Relaxed surfaces of MnVLiO4 (Cmcm)

Miller indices refer to the conventional cell with roughly a = 5.8 Å, b = 8.7 Å, c = 6.3 Å. A slab's termination, or an adsorbate's site, needn't be the most stable one. Unless it was free, the lattice is the bulk crystal's, which may come from another functional.

A (010) slab with O added as an adsorbate (Li4Mn4O17V4), relaxed in r2SCAN+U with the first 10 atoms held:
29
Lattice="5.781 0 0 0 6.3019 0 0 0 23.3395" pbc="T T F"
O 2.903 0.21 6.057
O 2.912 2.942 6.055
Li 3.132 4.727 6.417
V 2.889 1.576 6.969
O 1.451 1.58 8.086
O 4.311 1.574 8.104
O 4.298 4.726 8.303
Mn 5.768 0.064 8.437
Mn 5.765 3.09 8.438
O 1.386 4.729 8.399
V 2.865 4.706 9.359
Li 2.885 1.5 9.637
O 2.875 3.309 10.308
O 0.006 2.958 10.441
O 5.753 0.206 10.512
O 2.878 6.002 10.459
Li 0.021 4.712 11.221
V 0.001 1.616 11.445
O 1.572 1.619 12.285
O 4.233 1.702 12.275
Mn 2.827 3.103 12.42
Mn 2.918 6.239 12.602
O 1.387 4.346 12.743
O 4.184 4.478 12.694
V 5.651 4.289 13.863
O 3.062 0.312 14.22
O 5.484 2.893 14.692
O 5.669 5.588 14.826
Li 4.716 0.997 14.868
